Relaxed structures from a DFT study of these cases:
- C on Si's site with added H near the interface of SiO2 on the polar faces of 4H-SiC
- C on Si's site near the interface of SiO2 on the polar faces of 4H-SiC

They can include metastable forms and reference structures, such as a clean host or a free molecule. Learned potentials proposed many of the starting structures, and made any amorphous part.

A periodic cell (C92H9O63Si119, charge +1), relaxed in r2SCAN:
283
Lattice="11.0972 0 0 -0.4268 11.089 0 -0.8096 0.6209 25.9901" pbc="T T T"
C 4.051 4.616 0.511
C 4.918 1.612 0.643
C 3.165 7.603 0.634
C 7.953 1.017 0.73
C 0.964 5.28 0.727
C 6.151 6.841 0.703
C 8.27 9.004 0.697
C 10.845 0.088 0.753
C 1.876 2.361 0.757
C 10.005 3.029 0.78
C 7.023 3.867 0.776
C 9.176 6.043 0.813
C 0.178 8.264 0.803
C 5.296 9.792 0.784
C 2.308 10.535 0.757
Si 3.616 2.877 1.228
Si 2.744 5.834 1.172
Si 6.583 2.149 1.333
Si 5.73 5.109 1.292
Si 7.847 7.298 1.345
Si 4.873 8.062 1.335
Si 1.889 8.793 1.344
Si 7.026 10.294 1.264
Si 1.451 0.638 1.37
Si 0.595 3.558 1.377
Si 8.729 4.293 1.383
Si -0.233 6.562 1.431
Si 9.977 9.477 1.365
Si 4.023 11.018 1.355
Si 9.628 1.339 1.479
C 2.736 5.825 3.139
C 6.579 2.12 3.222
C 3.61 2.877 3.162
C 5.72 5.09 3.201
C 7.872 7.293 3.235
C 4.877 8.047 3.229
C 1.896 8.777 3.243
C 7.027 10.279 3.195
C 4.024 11.008 3.24
C 1.461 0.648 3.256
C 9.598 1.358 3.315
C 0.607 3.59 3.263
C 8.724 4.329 3.264
C -0.234 6.548 3.29
C 9.996 9.498 3.252
Si 6.161 0.397 3.849
Si 3.178 1.157 3.849
Si 5.301 3.362 3.833
Si 2.33 4.105 3.819
Si 4.436 6.318 3.827
Si 6.594 8.536 3.848
Si 0.201 1.875 3.91
Si 8.285 2.591 3.859
Si 10.432 4.824 3.889
Si 7.431 5.572 3.852
Si 1.474 7.047 3.866
Si 9.576 7.785 3.875
Si 3.601 9.279 3.866
Si 0.614 10.007 3.874
Si 8.721 10.724 3.884
C 6.159 0.375 5.747
C 8.276 2.569 5.729
C 5.307 3.359 5.741
C 2.33 4.109 5.737
C 4.435 6.321 5.739
C 3.181 1.155 5.758
C 0.191 1.883 5.791
C 10.416 4.831 5.784
C 7.441 5.57 5.761
C 1.448 7.048 5.791
C 9.583 7.805 5.761
C 6.609 8.515 5.777
C 3.604 9.27 5.769
C 0.621 10.018 5.775
C 8.72 10.727 5.77
Si 8.699 4.281 6.322
Si 1.479 0.661 6.397
Si 9.57 1.364 6.368
Si 6.568 2.097 6.359
Si 3.604 2.878 6.381
Si 0.627 3.617 6.377
Si 5.718 5.093 6.358
Si 2.737 5.826 6.391
Si -0.287 6.567 6.402
Si 7.916 7.285 6.393
Si 4.889 8.036 6.381
Si 1.898 8.779 6.39
Si 10.013 9.527 6.389
Si 7.015 10.247 6.388
Si 4.027 10.998 6.386
C 9.573 1.346 8.244
C 6.545 2.071 8.247
C 8.653 4.109 8.162
C 5.723 5.108 8.244
C 1.482 0.68 8.291
C 3.607 2.888 8.284
C 0.617 3.639 8.258
C 2.701 5.848 8.293
C 8.068 7.254 8.346
C 4.93 8.034 8.28
C 1.909 8.783 8.285
C 10.027 9.556 8.283
C 7.015 10.251 8.284
C 4.026 10.995 8.286
C -0.435 6.61 8.355
H 8.886 5.124 8.456
Si 10.033 3.042 8.83
Si 6.937 3.792 8.816
Si 7.869 0.902 8.912
Si 4.859 1.631 8.938
Si 1.905 2.416 8.927
Si 4.009 4.616 8.925
Si 6.221 6.802 8.931
Si 3.2 7.556 8.931
Si 0.202 8.363 8.937
Si 8.334 9.099 8.936
Si 5.309 9.77 8.931
Si 2.327 10.527 8.924
Si -0.653 11.276 8.907
Si 0.982 5.354 8.955
C 9.291 6.633 9.016
C 9.196 6.267 10.47
C 10.051 3.123 10.686
C 6.981 3.876 10.662
C 7.876 0.948 10.819
C 1.907 2.434 10.832
C 4.035 4.63 10.828
C 1.051 5.363 10.841
C 6.168 6.849 10.806
C 3.195 7.587 10.834
C 0.209 8.345 10.806
C 8.301 9.098 10.81
C 5.311 9.802 10.833
C 2.332 10.55 10.81
C -0.664 11.307 10.798
C 4.878 1.671 10.865
Si 8.738 4.411 11
Si 1.476 0.703 11.421
Si 9.584 1.456 11.449
Si 6.605 2.19 11.443
Si 5.768 5.109 11.396
Si -0.229 6.609 11.389
Si 7.87 7.357 11.38
Si 1.913 8.834 11.44
Si 10.021 9.588 11.422
Si 3.601 2.922 11.51
Si 0.601 3.639 11.464
Si 2.77 5.865 11.473
Si 4.9 8.085 11.482
Si 7.014 10.318 11.454
Si 4.025 11.023 11.492
C 8.758 4.452 12.737
C 1.479 0.713 13.275
C 5.818 5.113 13.268
C -0.289 6.582 13.278
C 7.913 7.316 13.265
C 1.885 8.832 13.309
C 10.021 9.606 13.28
C 7.022 10.321 13.336
C 9.584 1.501 13.418
C 6.627 2.221 13.365
C 0.563 3.66 13.408
C 2.785 5.89 13.373
C 4.923 8.086 13.416
C 4.024 11.015 13.41
C 3.587 2.952 13.47
Si 8.363 2.946 13.81
Si 10.2 4.842 13.819
Si 7.638 5.488 13.767
Si 4.559 6.33 13.938
Si 1.424 7.108 13.903
Si 9.6 7.862 13.851
Si 0.624 10.084 13.905
Si 8.727 10.824 13.944
Si 6.174 0.472 13.972
Si 3.166 1.18 13.979
Si 0.227 1.91 14.003
Si 5.354 3.447 13.97
Si 6.665 8.568 13.967
Si 2.247 4.226 14.057
Si 3.563 9.251 14.054
C 8.718 4.446 15.079
H 1.224 7.164 15.346
O 9.543 7.981 15.479
O 0.672 10.247 15.548
O 6.057 0.488 15.582
O 2.956 1.062 15.607
O 5.529 3.655 15.598
O 4.806 6.19 15.56
O 7.001 8.588 15.593
O 8.734 10.557 15.572
O 0.427 1.692 15.66
O 1.982 4.503 15.668
O 3.329 8.969 15.664
Si 8.494 9.042 16.143
Si 1.53 0.58 16.243
H 8.688 4.45 16.166
Si 5.193 4.938 16.534
H 10.399 1.783 17.123
Si 2.396 5.154 17.109
O 2.44 6.771 17.084
Si 3.076 8.268 17.127
Si 6.224 0.772 17.154
O 7.449 1.809 17.32
O 3.878 4.587 17.404
O 6.28 5.308 17.661
O 8.765 8.983 17.706
O 1.648 0.443 17.84
O 4.885 1.464 17.762
O 4.539 8.195 17.794
O 6.089 10.415 17.84
O 10.008 1.535 17.971
O 2.082 9.129 18.069
O 1.501 4.604 18.337
Si 8.601 2.173 18.397
O 8.728 3.796 18.508
Si 5.585 9.087 18.632
O 8.958 6.502 18.693
Si 8.397 8.006 18.941
O 6.784 8.083 19.035
Si 1.475 10.348 18.953
Si 4.558 2.236 19.158
O 2.995 2.624 19.278
Si 5.891 5.061 19.261
O 5.496 3.504 19.406
Si 8.711 5.097 19.48
Si 1.882 3.72 19.661
H 4.837 5.954 19.732
O 0.063 10.038 19.661
O 8.144 1.474 19.785
O 4.866 9.591 19.972
O 7.238 5.253 20.137
O 0.528 3.009 20.198
O 2.509 10.687 20.173
O 4.965 1.192 20.315
O 9.046 8.606 20.278
O 9.809 4.885 20.639
Si 4.061 10.787 20.677
Si 10.088 9.71 20.826
O 2.434 4.669 20.885
Si 8.661 1.183 21.285
Si -0.517 3.616 21.295
O 9.248 11.004 21.316
O 9.516 2.494 21.729
O 1.048 6.715 21.758
O -0.241 9.037 22.086
O 7.349 0.941 22.224
Si 1.647 5.263 22.18
O 4.519 10.67 22.227
O 0.406 4.232 22.5
Si 0.183 7.645 22.762
Si 5.622 11.521 23.074
O 9.958 6.793 23.206
O 2.525 5.526 23.517
O 5.217 1.562 23.846
O 8.831 4.446 24.099
O 1.123 7.914 24.062
O 4.074 3.684 24.222
O 9.765 2.013 24.312
O 5.08 5.964 24.322
O 3.927 8.153 24.274
O 6.67 8.225 24.281
O 2.395 10.098 24.342
O 8.703 10.352 24.329
O 6.155 10.637 24.307
O -0.006 11.207 24.329
O 2.607 1.562 24.366
Si 9.588 5.865 24.468
Si 3.667 5.165 24.608
Si 4.057 2.188 24.747
Si 5.315 7.49 24.821
Si 2.435 8.541 24.769
Si 7.309 9.651 24.83
Si 1.492 11.294 24.9
Si 9.628 11.603 24.876
Si 8.795 3.103 25.037
O 7.445 2.116 25.322
O -0.097 5.646 25.287
O 8.546 6.748 25.357
H 0.984 2.995 25.652
H 6.245 4.482 25.671
H -0.644 8.836 25.698
H 4.455 10.419 25.681

A periodic cell (C92H9O63Si119, charge -1), relaxed in r2SCAN:
283
Lattice="11.0972 0 0 -0.4268 11.089 0 -0.8096 0.6209 25.9901" pbc="T T T"
C 4.05 4.614 0.511
C 4.92 1.609 0.645
C 3.164 7.601 0.635
C 7.952 1.016 0.732
C 0.964 5.278 0.731
C 6.15 6.838 0.704
C 8.268 9.002 0.699
C 10.843 0.085 0.757
C 1.876 2.358 0.757
C 10.007 3.027 0.779
C 7.022 3.865 0.775
C 9.175 6.042 0.814
C 0.176 8.262 0.804
C 5.296 9.789 0.783
C 2.308 10.533 0.759
Si 3.615 2.874 1.239
Si 2.743 5.831 1.186
Si 6.585 2.148 1.345
Si 5.73 5.105 1.303
Si 4.872 8.061 1.347
Si 7.025 10.293 1.277
Si 1.451 0.636 1.381
Si 0.597 3.555 1.387
Si 8.728 4.292 1.39
Si -0.234 6.56 1.442
Si 7.846 7.296 1.358
Si 1.887 8.79 1.354
Si 9.976 9.473 1.38
Si 4.024 11.015 1.365
Si 9.626 1.338 1.489
C 2.737 5.822 3.137
C 6.58 2.119 3.225
C 3.609 2.874 3.162
C 5.718 5.087 3.198
C 7.87 7.291 3.236
C 4.875 8.046 3.228
C 1.896 8.775 3.239
C 7.026 10.279 3.193
C 4.024 11.007 3.24
C 1.46 0.644 3.256
C 9.596 1.357 3.318
C 0.608 3.586 3.261
C 8.724 4.326 3.258
C -0.234 6.545 3.291
C 9.994 9.493 3.256
Si 5.301 3.36 3.844
Si 2.329 4.103 3.829
Si 4.437 6.316 3.838
Si 6.162 0.396 3.864
Si 3.177 1.153 3.86
Si 0.201 1.871 3.921
Si 8.286 2.595 3.877
Si 10.431 4.82 3.901
Si 7.431 5.568 3.864
Si 1.474 7.046 3.879
Si 9.573 7.777 3.9
Si 6.593 8.536 3.863
Si 3.598 9.277 3.879
Si 0.614 10.002 3.886
Si 8.718 10.722 3.898
C 8.279 2.578 5.741
C 5.304 3.356 5.74
C 2.329 4.106 5.736
C 4.438 6.319 5.737
C 6.162 0.377 5.75
C 3.179 1.152 5.758
C 0.191 1.877 5.791
C 10.417 4.824 5.775
C 7.44 5.563 5.75
C 1.455 7.048 5.783
C 9.579 7.792 5.773
C 6.603 8.521 5.77
C 3.6 9.271 5.769
C 0.622 10.012 5.771
C 8.716 10.727 5.768
Si 1.476 0.651 6.407
Si 9.569 1.362 6.381
Si 6.571 2.099 6.372
Si 3.603 2.876 6.387
Si 0.622 3.613 6.387
Si 8.704 4.297 6.352
Si 5.723 5.091 6.367
Si 2.737 5.828 6.398
Si -0.274 6.555 6.436
Si 7.897 7.28 6.426
Si 4.889 8.039 6.39
Si 1.893 8.776 6.418
Si 10.011 9.523 6.403
Si 7.019 10.244 6.419
Si 4.029 10.997 6.397
C 9.574 1.358 8.248
C 8.671 4.171 8.192
C 5.713 5.098 8.245
C 1.485 0.673 8.293
C 6.552 2.086 8.25
C 3.604 2.883 8.283
C 0.625 3.621 8.26
C 2.708 5.844 8.29
C -0.356 6.61 8.322
C 7.993 7.291 8.31
C 4.919 8.037 8.279
C 1.897 8.793 8.298
C 10.032 9.578 8.258
C 7.032 10.258 8.3
C 4.029 11.001 8.289
H 8.915 5.194 8.494
Si 10.028 3.059 8.832
Si 6.952 3.809 8.819
Si 7.868 0.894 8.906
Si 4.866 1.633 8.931
Si 1.901 2.406 8.921
Si 4.009 4.615 8.916
Si 0.964 5.363 8.922
Si 6.237 6.806 8.899
Si 3.185 7.567 8.92
Si 0.119 8.297 8.93
Si 8.379 8.997 8.93
Si 5.329 9.772 8.921
Si 2.326 10.511 8.917
Si -0.658 11.266 8.896
C 9.348 6.887 9.093
C 9.191 6.254 10.495
C 10.05 3.112 10.689
C 6.977 3.867 10.665
C 7.876 0.944 10.819
C 1.907 2.428 10.829
C 4.032 4.626 10.823
C 1.038 5.364 10.83
C 6.178 6.844 10.794
C 3.195 7.583 10.829
C 0.209 8.339 10.814
C 8.299 9.091 10.817
C 5.312 9.798 10.831
C 2.332 10.546 10.81
C -0.664 11.298 10.795
C 4.878 1.665 10.861
Si 8.746 4.44 10.972
Si 1.473 0.695 11.409
Si 9.586 1.451 11.432
Si 6.608 2.189 11.429
Si 0.596 3.641 11.444
Si 5.772 5.11 11.377
Si -0.259 6.612 11.389
Si 7.897 7.346 11.38
Si 1.904 8.824 11.425
Si 10.017 9.571 11.407
Si 7.022 10.306 11.44
Si 3.6 2.918 11.492
Si 2.756 5.861 11.451
Si 4.907 8.073 11.46
Si 4.025 11.016 11.476
C 8.755 4.438 12.728
C 1.478 0.706 13.273
C 5.816 5.108 13.263
C -0.282 6.576 13.297
C 7.906 7.312 13.285
C 1.887 8.827 13.307
C 10.019 9.599 13.281
C 7.021 10.316 13.336
C 9.583 1.494 13.415
C 6.626 2.214 13.362
C 0.564 3.655 13.404
C 2.783 5.884 13.364
C 4.923 8.081 13.412
C 4.025 11.011 13.406
C 3.586 2.947 13.463
Si 8.364 2.942 13.797
Si 10.196 4.837 13.808
Si 7.641 5.481 13.756
Si 4.556 6.324 13.919
Si 1.424 7.103 13.898
Si 9.599 7.853 13.852
Si 0.622 10.074 13.894
Si 8.728 10.82 13.932
Si 6.176 0.467 13.957
Si 3.166 1.176 13.964
Si 0.223 1.906 13.988
Si 5.354 3.441 13.952
Si 2.246 4.221 14.037
Si 6.664 8.562 13.964
Si 3.564 9.245 14.036
C 8.716 4.431 15.075
H 1.26 7.168 15.346
O 9.54 7.984 15.489
O 0.678 10.239 15.546
O 6.057 0.483 15.578
O 2.958 1.062 15.602
O 5.519 3.642 15.592
O 4.79 6.183 15.555
O 6.99 8.6 15.605
O 8.732 10.564 15.572
O 0.421 1.685 15.659
O 1.996 4.497 15.664
O 3.338 8.973 15.662
Si 8.489 9.049 16.131
Si 1.531 0.576 16.223
H 8.688 4.44 16.162
Si 5.189 4.931 16.513
Si 6.216 0.778 17.139
H 10.384 1.75 17.081
Si 2.405 5.15 17.095
O 2.448 6.767 17.104
Si 3.08 8.266 17.11
O 7.438 1.816 17.326
O 3.886 4.585 17.412
O 6.28 5.298 17.648
O 8.76 8.995 17.703
O 1.649 0.44 17.829
O 4.878 1.476 17.752
O 4.539 8.197 17.795
O 6.076 10.432 17.855
O 10.009 1.546 17.951
O 2.089 9.123 18.069
O 1.507 4.603 18.329
Si 8.603 2.174 18.385
O 8.728 3.797 18.516
Si 5.581 9.092 18.627
O 8.956 6.508 18.694
Si 8.395 8.015 18.929
Si 1.48 10.348 18.937
O 6.783 8.091 19.037
Si 4.556 2.238 19.148
Si 5.883 5.063 19.241
O 2.992 2.621 19.288
O 5.489 3.508 19.416
Si 8.703 5.102 19.477
Si 1.881 3.725 19.653
H 4.834 5.96 19.715
O 0.072 10.038 19.66
O 8.158 1.473 19.779
O 4.865 9.583 19.977
O 7.228 5.258 20.126
O 0.523 3.02 20.191
O 2.512 10.692 20.163
O 4.972 1.19 20.299
O 9.048 8.61 20.27
O 9.797 4.891 20.643
Si 4.063 10.788 20.669
Si 10.093 9.709 20.821
O 2.432 4.67 20.882
Si 8.666 1.183 21.281
Si -0.521 3.622 21.291
O 9.254 11.004 21.313
O 9.519 2.494 21.726
O 1.046 6.712 21.757
O -0.243 9.03 22.081
O 7.348 0.943 22.214
Si 1.649 5.262 22.181
O 4.518 10.681 22.221
O 0.406 4.232 22.495
Si 0.182 7.641 22.766
Si 5.622 11.526 23.074
O 9.957 6.789 23.206
O 2.527 5.521 23.514
O 5.218 1.569 23.841
O 8.838 4.44 24.095
O 1.127 7.912 24.057
O 4.069 3.682 24.22
O 9.763 2.008 24.311
O 5.074 5.965 24.317
O 3.925 8.153 24.273
O 6.662 8.228 24.279
O 2.387 10.093 24.339
O 8.701 10.352 24.329
O 6.158 10.637 24.297
O -0.006 11.209 24.33
O 2.613 1.554 24.363
Si 9.586 5.862 24.475
Si 3.665 5.162 24.619
Si 4.059 2.188 24.757
Si 5.312 7.489 24.831
Si 2.434 8.539 24.78
Si 7.307 9.651 24.839
Si 1.492 11.292 24.91
Si 9.627 11.601 24.887
Si 8.798 3.1 25.044
O 7.445 2.116 25.319
O -0.096 5.654 25.286
O 8.536 6.741 25.352
H 0.985 2.992 25.652
H 6.243 4.476 25.67
H -0.649 8.835 25.699
H 4.453 10.417 25.681

A periodic cell (C92H9O63Si119, charge -2, net moment 1 μB), relaxed in r2SCAN:
283
Lattice="11.0972 0 0 -0.4268 11.089 0 -0.8096 0.6209 25.9901" pbc="T T T"
C 4.046 4.652 0.506
C 4.924 1.649 0.647
C 3.151 7.644 0.627
C 7.947 1.067 0.742
C 0.958 5.315 0.74
C 6.145 6.879 0.702
C 8.262 9.046 0.705
C 10.834 0.126 0.767
C 1.878 2.399 0.759
C 9.996 3.076 0.783
C 7.017 3.912 0.785
C 9.167 6.085 0.82
C 0.166 8.304 0.808
C 5.287 9.833 0.78
C 2.301 10.578 0.764
Si 3.618 2.914 1.241
Si 2.743 5.87 1.186
Si 5.72 5.147 1.312
Si 4.86 8.101 1.339
Si 7.017 10.343 1.279
Si 1.439 0.683 1.391
Si 6.579 2.2 1.364
Si 0.591 3.586 1.396
Si 8.721 4.337 1.399
Si 7.838 7.341 1.365
Si 1.875 8.833 1.352
Si 9.966 9.515 1.391
Si 4.02 11.061 1.367
Si 9.626 1.387 1.508
Si -0.242 6.602 1.45
C 2.734 5.857 3.136
C 6.581 2.174 3.245
C 3.604 2.913 3.168
C 5.715 5.133 3.206
C 7.854 7.339 3.242
C 4.85 8.092 3.211
C 1.883 8.812 3.239
C 7.016 10.333 3.185
C 4.02 11.054 3.241
C 1.455 0.677 3.265
C 9.58 1.409 3.341
C 0.603 3.623 3.267
C 8.721 4.375 3.271
C -0.245 6.588 3.298
C 9.979 9.536 3.27
Si 5.296 3.406 3.845
Si 2.322 4.139 3.829
Si 4.431 6.361 3.826
Si 6.56 8.6 3.826
Si 6.159 0.45 3.865
Si 3.167 1.191 3.861
Si 0.194 1.907 3.914
Si 8.285 2.654 3.915
Si 10.434 4.857 3.904
Si 7.426 5.615 3.879
Si 1.47 7.076 3.874
Si 9.558 7.815 3.91
Si 3.584 9.323 3.87
Si 0.601 10.038 3.887
Si 8.701 10.772 3.904
C 5.302 3.4 5.746
C 2.336 4.13 5.738
C 4.438 6.358 5.731
C 6.546 8.604 5.7
C 6.15 0.448 5.757
C 3.168 1.183 5.762
C 0.191 1.899 5.794
C 8.296 2.666 5.806
C 10.441 4.847 5.778
C 7.438 5.62 5.771
C 1.456 7.069 5.781
C 9.556 7.806 5.795
C 3.571 9.318 5.762
C 0.596 10.033 5.779
C 8.704 10.765 5.784
Si 1.468 0.668 6.404
Si 9.57 1.403 6.396
Si 6.581 2.168 6.388
Si 3.609 2.901 6.388
Si 0.64 3.624 6.389
Si 8.743 4.406 6.43
Si 5.726 5.131 6.37
Si 2.751 5.848 6.391
Si -0.264 6.559 6.43
Si 7.807 7.378 6.399
Si 4.857 8.09 6.372
Si 1.874 8.798 6.4
Si 9.985 9.53 6.409
Si 6.986 10.301 6.397
Si 4.019 11.039 6.39
C 5.737 5.139 8.249
C 7.634 7.547 8.177
C 1.474 0.656 8.296
C 9.588 1.382 8.267
C 6.606 2.194 8.271
C 3.626 2.888 8.291
C 0.68 3.594 8.266
C 8.88 4.423 8.339
C 2.772 5.83 8.287
C -0.271 6.441 8.339
C 4.802 8.095 8.265
C 1.84 8.768 8.29
C 9.982 9.522 8.288
C 6.98 10.359 8.287
C 4.017 11.037 8.29
H 8.725 6.521 8.554
Si 7.872 0.957 8.912
Si 4.901 1.67 8.937
Si 1.932 2.379 8.925
Si 10.084 3.08 8.867
Si 7.052 3.935 8.853
Si 4.057 4.613 8.916
Si 1.085 5.304 8.923
C 9.487 5.809 8.944
Si 6.124 6.892 8.858
Si 3.147 7.565 8.913
Si 0.124 8.238 8.914
Si 8.234 9.079 8.871
Si 5.292 9.799 8.907
Si 2.311 10.503 8.914
Si -0.669 11.243 8.907
C 9.264 6.008 10.509
C 10.088 3.053 10.73
C 7.007 3.849 10.703
C 7.889 0.923 10.829
C 1.932 2.384 10.839
C 4.06 4.596 10.83
C 1.094 5.304 10.834
C 6.161 6.825 10.764
C 3.19 7.554 10.825
C 0.189 8.266 10.803
C 8.299 9.052 10.773
C 5.312 9.778 10.821
C 2.331 10.505 10.809
C -0.655 11.249 10.804
C 4.896 1.641 10.871
Si 8.774 4.32 11.085
Si 7.927 7.261 11.239
Si 1.481 0.655 11.413
Si 6.62 2.163 11.447
Si 5.791 5.094 11.382
Si -0.232 6.511 11.37
Si 4.909 8.048 11.446
Si 1.894 8.778 11.416
Si 10.012 9.521 11.385
Si 7.028 10.27 11.423
Si 9.605 1.4 11.454
Si 3.621 2.889 11.497
Si 0.63 3.592 11.466
Si 2.788 5.825 11.458
Si 4.03 10.986 11.47
C 8.766 4.327 12.816
C 7.936 7.244 13.198
C 1.488 0.658 13.278
C 5.832 5.071 13.274
C -0.268 6.506 13.281
C 1.888 8.778 13.3
C 10.026 9.542 13.264
C 7.032 10.266 13.32
C 9.596 1.434 13.443
C 6.634 2.165 13.389
C 0.585 3.605 13.427
C 2.801 5.841 13.372
C 4.931 8.04 13.398
C 4.031 10.966 13.402
C 3.6 2.905 13.472
Si 7.658 5.433 13.771
Si 9.61 7.788 13.808
Si 8.371 2.869 13.877
Si 10.215 4.777 13.853
Si 4.57 6.287 13.92
Si 1.429 7.05 13.89
Si 6.688 8.496 13.906
Si 0.626 10.024 13.888
Si 8.738 10.758 13.925
Si 6.183 0.411 13.955
Si 3.177 1.131 13.963
Si 0.236 1.855 13.998
Si 5.365 3.402 13.96
Si 2.266 4.176 14.047
Si 3.572 9.2 14.024
C 8.733 4.401 15.142
H 1.254 7.119 15.338
O 9.55 7.906 15.45
O 0.68 10.19 15.544
O 6.066 0.414 15.58
O 2.971 1.01 15.602
O 5.52 3.612 15.604
O 4.796 6.156 15.562
O 7.009 8.507 15.552
O 8.737 10.486 15.563
O 0.435 1.639 15.67
O 2.022 4.453 15.676
O 3.341 8.931 15.655
Si 8.496 8.963 16.096
Si 1.543 0.526 16.219
H 8.708 4.447 16.228
Si 5.2 4.906 16.518
Si 6.222 0.731 17.135
H 10.397 1.703 17.086
Si 2.418 5.117 17.102
O 2.45 6.735 17.106
Si 3.087 8.231 17.105
O 7.445 1.77 17.318
O 3.902 4.567 17.43
O 4.885 1.437 17.743
O 6.292 5.272 17.655
O 8.754 8.916 17.671
O 4.546 8.161 17.793
O 1.24 11.492 17.827
O 6.082 10.391 17.866
O 10.013 1.504 17.954
O 2.1 9.088 18.07
O 1.517 4.572 18.335
Si 8.605 2.133 18.381
O 8.73 3.755 18.518
Si 5.584 9.052 18.636
O 8.957 6.459 18.696
Si 8.397 7.968 18.92
Si 1.489 10.313 18.936
O 6.785 8.05 19.045
Si 4.565 2.2 19.141
Si 5.892 5.022 19.244
O 3.005 2.595 19.291
O 5.505 3.464 19.406
Si 8.709 5.057 19.482
O 0.072 10.014 19.644
Si 1.892 3.698 19.662
H 4.842 5.913 19.726
O 8.153 1.442 19.775
O 4.862 9.539 19.985
O 7.234 5.214 20.134
O 0.536 2.987 20.197
O 9.059 8.578 20.248
O 2.516 10.654 20.167
O 4.979 1.147 20.286
O 9.807 4.852 20.641
Si 4.068 10.751 20.676
Si 10.093 9.684 20.807
O 2.436 4.65 20.885
Si 8.66 1.155 21.279
Si -0.509 3.588 21.298
O 9.241 10.971 21.293
O 9.529 2.458 21.718
O 1.037 6.689 21.752
O -0.231 9.019 22.062
O 7.339 0.932 22.204
Si 1.651 5.246 22.186
O 4.525 10.661 22.224
O 0.415 4.205 22.495
Si 0.19 7.635 22.764
Si 5.612 11.535 23.079
O 9.956 6.804 23.204
O 2.526 5.515 23.512
O 5.192 1.586 23.809
O 1.146 7.923 24.036
O 8.834 4.476 24.089
O 4.107 3.717 24.222
O 9.736 2.047 24.32
O 5.063 6.015 24.305
O 3.924 8.21 24.272
O 6.658 8.272 24.274
O 2.357 10.133 24.326
O 8.692 10.396 24.326
O 6.153 10.677 24.315
O -0.017 11.267 24.335
O 2.609 1.6 24.365
Si 9.577 5.894 24.487
Si 3.672 5.19 24.628
Si 4.063 2.221 24.762
Si 5.306 7.534 24.834
Si 2.428 8.582 24.781
Si 7.306 9.688 24.852
Si 1.482 11.34 24.919
Si 9.615 11.645 24.904
Si 8.777 3.146 25.057
O 7.415 2.18 25.323
O -0.104 5.695 25.29
O 8.529 6.782 25.354
H 0.985 3.033 25.655
H 6.243 4.519 25.681
H -0.668 8.877 25.703
H 4.441 10.467 25.679
